Relaxed surfaces of FeSb2 (Pnnm)

Miller indices refer to the conventional cell with roughly a = 5.8 Å, b = 6.5 Å, c = 3.2 Å. A slab's termination, or an adsorbate's site, needn't be the most stable one. Unless it was free, the lattice is the bulk crystal's, which may come from another functional.

A (101) slab (32 Fe and 64 Sb atoms), relaxed in r2SCAN with the first 24 atoms held:
96
Lattice="6.5168 0 0 0 26.5737 0 0 0 25.8518" pbc="T T F"
Sb 4.21 7.855 12.343
Sb 5.627 11.233 12.306
Sb 4.21 21.141 12.343
Sb 5.627 24.52 12.306
Sb 4.148 1.303 12.364
Sb 5.565 4.564 12.396
Sb 4.148 14.59 12.364
Sb 5.565 17.851 12.396
Fe 0 6.905 12.877
Fe 3.258 10.225 12.873
Fe 0 20.192 12.877
Fe 3.258 23.512 12.873
Fe 0 0.322 12.979
Fe 3.258 3.642 12.975
Fe 0 13.609 12.979
Fe 3.258 16.929 12.975
Sb 0.951 2.693 13.508
Sb 2.307 5.983 13.456
Sb 0.89 9.245 13.488
Sb 2.369 12.601 13.546
Sb 0.951 15.979 13.508
Sb 2.307 19.27 13.456
Sb 0.89 22.531 13.488
Sb 2.369 25.888 13.546
Sb 0.809 11.422 7.306
Sb 0.809 24.709 7.306
Sb 3.052 7.674 7.396
Sb 3.052 20.961 7.396
Sb 1.746 1.852 7.74
Sb 0.352 6.65 7.748
Sb 1.746 15.139 7.74
Sb 0.352 19.937 7.748
Fe 1.264 9.149 8.671
Fe 1.264 22.436 8.671
Fe 2.152 12.867 8.86
Fe 2.152 26.154 8.86
Sb 4.565 12.905 9.048
Sb 4.565 26.192 9.048
Sb 5.723 2.839 9.216
Sb 5.723 16.126 9.216
Sb 5.422 9.433 9.446
Sb 5.422 22.72 9.446
Sb 4.153 6.075 9.548
Sb 4.153 19.362 9.548
Fe 0.028 11.64 9.82
Fe 0.028 24.927 9.82
Fe 3.303 1.772 9.877
Fe 3.303 15.059 9.877
Fe 6.503 5.19 9.99
Fe 6.503 18.476 9.99
Fe 3.241 8.464 10.06
Fe 3.241 21.75 10.06
Sb 2.281 4.121 10.527
Sb 2.387 10.87 10.503
Sb 2.281 17.408 10.527
Sb 2.387 24.157 10.503
Sb 0.835 0.886 10.625
Sb 1.013 7.423 10.648
Sb 0.835 14.173 10.625
Sb 1.013 20.71 10.648
Sb 4.272 3.124 15.204
Sb 4.094 9.661 15.227
Sb 4.272 16.411 15.204
Sb 4.094 22.948 15.227
Sb 5.539 6.426 15.325
Sb 5.645 12.964 15.349
Sb 5.539 19.713 15.325
Sb 5.645 26.25 15.349
Fe 6.5 2.084 15.792
Fe 6.5 15.37 15.792
Fe 3.244 5.358 15.862
Fe 3.244 18.644 15.862
Fe 0.045 8.775 15.975
Fe 3.286 12.194 16.032
Fe 0.045 22.062 15.975
Fe 3.286 25.481 16.032
Sb 0.895 4.472 16.304
Sb 0.895 17.759 16.304
Sb 2.164 1.114 16.406
Sb 2.164 14.401 16.406
Sb 2.465 7.708 16.636
Sb 2.465 20.995 16.636
Sb 1.306 10.929 16.803
Sb 1.306 24.216 16.803
Fe 5.411 10.967 16.992
Fe 5.411 24.254 16.992
Fe 4.522 1.398 17.18
Fe 4.522 14.685 17.18
Sb 3.61 3.897 18.104
Sb 5.005 8.695 18.112
Sb 3.61 17.184 18.104
Sb 5.005 21.982 18.112
Sb 6.311 2.873 18.456
Sb 4.067 12.412 18.546
Sb 6.311 16.16 18.456
Sb 4.067 25.698 18.546

A (101) slab (32 Fe and 64 Sb atoms), relaxed in r2SCAN:
96
Lattice="6.5168 0 0 0 26.5737 0 0 0 24.2723" pbc="T T F"
Sb 4.196 9.539 7.131
Sb 5.64 12.874 7.139
Sb 4.196 22.826 7.131
Sb 5.64 26.161 7.139
Sb 4.224 2.917 7.181
Sb 4.224 16.204 7.181
Sb 5.595 6.239 7.262
Sb 5.595 19.526 7.262
Fe 6.478 1.867 7.906
Fe 3.327 5.205 7.898
Fe 6.479 8.542 7.876
Fe 6.478 15.154 7.906
Fe 3.327 18.492 7.898
Fe 6.479 21.829 7.876
Fe 3.364 11.852 7.97
Fe 3.364 25.139 7.97
Sb 0.923 4.198 8.095
Sb 2.388 7.554 8.149
Sb 0.923 17.485 8.095
Sb 2.388 20.84 8.149
Sb 2.41 0.933 8.257
Sb 0.876 10.904 8.329
Sb 2.41 14.22 8.257
Sb 0.876 24.191 8.329
Sb 5.557 1.049 10.132
Sb 4.204 4.428 10.143
Sb 5.557 14.336 10.132
Sb 4.204 17.715 10.143
Sb 5.577 7.777 10.164
Sb 4.252 11.071 10.217
Sb 5.577 21.064 10.164
Sb 4.252 24.358 10.217
Fe 0.024 3.461 10.578
Fe 3.219 6.805 10.637
Fe 0.024 16.747 10.578
Fe 3.219 20.092 10.637
Fe 3.264 0.165 10.709
Fe 0.032 10.139 10.737
Fe 3.264 13.452 10.709
Fe 0.032 23.426 10.737
Sb 2.353 2.478 11.211
Sb 0.898 5.803 11.239
Sb 0.974 12.48 11.241
Sb 2.353 15.765 11.211
Sb 0.898 19.09 11.239
Sb 0.974 25.767 11.241
Sb 2.326 9.154 11.263
Sb 2.326 22.441 11.263
Sb 5.584 2.836 13.01
Sb 4.156 6.187 13.033
Sb 4.232 12.796 13.031
Sb 5.584 16.123 13.01
Sb 4.156 19.474 13.033
Sb 4.232 26.083 13.031
Sb 5.611 9.511 13.062
Sb 5.611 22.798 13.062
Fe 3.29 1.85 13.536
Fe 3.29 15.137 13.536
Fe 6.478 5.184 13.636
Fe 0.006 11.824 13.564
Fe 6.478 18.471 13.636
Fe 0.006 25.111 13.564
Fe 3.282 8.529 13.695
Fe 3.282 21.816 13.695
Sb 0.994 0.919 14.055
Sb 2.318 4.213 14.108
Sb 0.946 7.562 14.129
Sb 2.299 10.941 14.14
Sb 0.994 14.206 14.055
Sb 2.318 17.499 14.108
Sb 0.946 20.849 14.129
Sb 2.299 24.228 14.14
Sb 4.135 1.086 15.943
Sb 4.135 14.373 15.943
Sb 5.668 11.057 16.016
Sb 5.668 24.344 16.016
Sb 5.646 4.436 16.123
Sb 5.646 17.723 16.123
Sb 4.182 7.791 16.178
Sb 4.182 21.078 16.178
Fe 0.105 0.138 16.302
Fe 0.105 13.425 16.302
Fe 3.221 3.447 16.396
Fe 0.068 6.785 16.374
Fe 3.219 10.123 16.366
Fe 3.221 16.734 16.396
Fe 0.068 20.072 16.374
Fe 3.219 23.41 16.366
Sb 2.337 5.751 17.01
Sb 2.337 19.038 17.01
Sb 0.938 2.451 17.141
Sb 0.966 9.073 17.092
Sb 2.381 12.403 17.133
Sb 0.938 15.738 17.141
Sb 0.966 22.36 17.092
Sb 2.381 25.69 17.133

A (001) slab (8 Fe and 16 Sb atoms, net moment 2.1 μB), relaxed in r2SCAN:
24
Lattice="5.7112 0 0 0 6.5168 0 0 0 26.0902" pbc="T T F"
Sb 1.098 2.336 7.192
Sb 4.613 4.181 7.192
Fe 0 0 7.28
Sb 3.924 0.972 8.79
Fe 2.856 3.258 8.844
Sb 1.787 5.545 8.79
Fe 0 0 10.461
Sb 1.085 2.3 10.463
Sb 4.626 4.216 10.463
Fe 2.856 3.258 12.143
Sb 4.005 0.902 12.182
Sb 1.706 5.615 12.182
Fe 0 0 13.947
Sb 1.149 2.356 13.908
Sb 4.562 4.161 13.908
Sb 3.941 0.958 15.627
Fe 2.856 3.258 15.629
Sb 1.77 5.559 15.627
Fe 0 0 17.246
Sb 1.068 2.287 17.3
Sb 4.643 4.23 17.3
Fe 2.856 3.258 18.811
Sb 3.953 0.923 18.899
Sb 1.758 5.594 18.899
